Relaxed structures: VFe4AlSi2

In VFe4AlSi2, every Si atom was replaced by Ge, Sn or Pb. Each began in the structure of VFe4AlSi2, and the atoms and the lattice relaxed within its symmetry.

VFe4AlGe2 (R-3m), relaxed in r2SCAN:
{"group": "R-3m", "cell": {"a": 3.992, "c": 19.616}, "sites": [["Al", "3b", 0, 0, 0.5], ["Fe", "6c", 0, 0, 0.1236], ["Fe", "6c", 0, 0, 0.3732], ["Ge", "6c", 0, 0, 0.2492], ["V", "3a", 0, 0, 0]]}

VFe4AlGe2 (R-3m), relaxed in PBEsol:
{"group": "R-3m", "cell": {"a": 3.986, "c": 19.568}, "sites": [["Al", "3b", 0, 0, 0.5], ["Fe", "6c", 0, 0, 0.1237], ["Fe", "6c", 0, 0, 0.3733], ["Ge", "6c", 0, 0, 0.2497], ["V", "3a", 0, 0, 0]]}

VFe4AlSn2 (R-3m), relaxed in PBEsol:
{"group": "R-3m", "cell": {"a": 4.166, "c": 20.481}, "sites": [["Al", "3b", 0, 0, 0.5], ["Fe", "6c", 0, 0, 0.1236], ["Fe", "6c", 0, 0, 0.3731], ["Sn", "6c", 0, 0, 0.2498], ["V", "3a", 0, 0, 0]]}

VFe4AlPb2 (R-3m), relaxed in PBEsol:
{"group": "R-3m", "cell": {"a": 4.236, "c": 20.895}, "sites": [["Al", "3b", 0, 0, 0.5], ["Fe", "6c", 0, 0, 0.1241], ["Fe", "6c", 0, 0, 0.3732], ["Pb", "6c", 0, 0, 0.2502], ["V", "3a", 0, 0, 0]]}

VFe4AlGe2 (R-3m), held on the lattice of VFe4AlSi2, relaxed in r2SCAN:
{"group": "R-3m", "cell": {"a": 3.92, "c": 19.24}, "sites": [["Al", "3b", 0, 0, 0.5], ["Fe", "6c", 0, 0, 0.1238], ["Fe", "6c", 0, 0, 0.3734], ["Ge", "6c", 0, 0, 0.249], ["V", "3a", 0, 0, 0]]}

VFe4AlGe2 (R-3m), held on the lattice of VFe4AlSi2, relaxed in PBEsol:
{"group": "R-3m", "cell": {"a": 3.917, "c": 19.21}, "sites": [["Al", "3b", 0, 0, 0.5], ["Fe", "6c", 0, 0, 0.1238], ["Fe", "6c", 0, 0, 0.3735], ["Ge", "6c", 0, 0, 0.2495], ["V", "3a", 0, 0, 0]]}
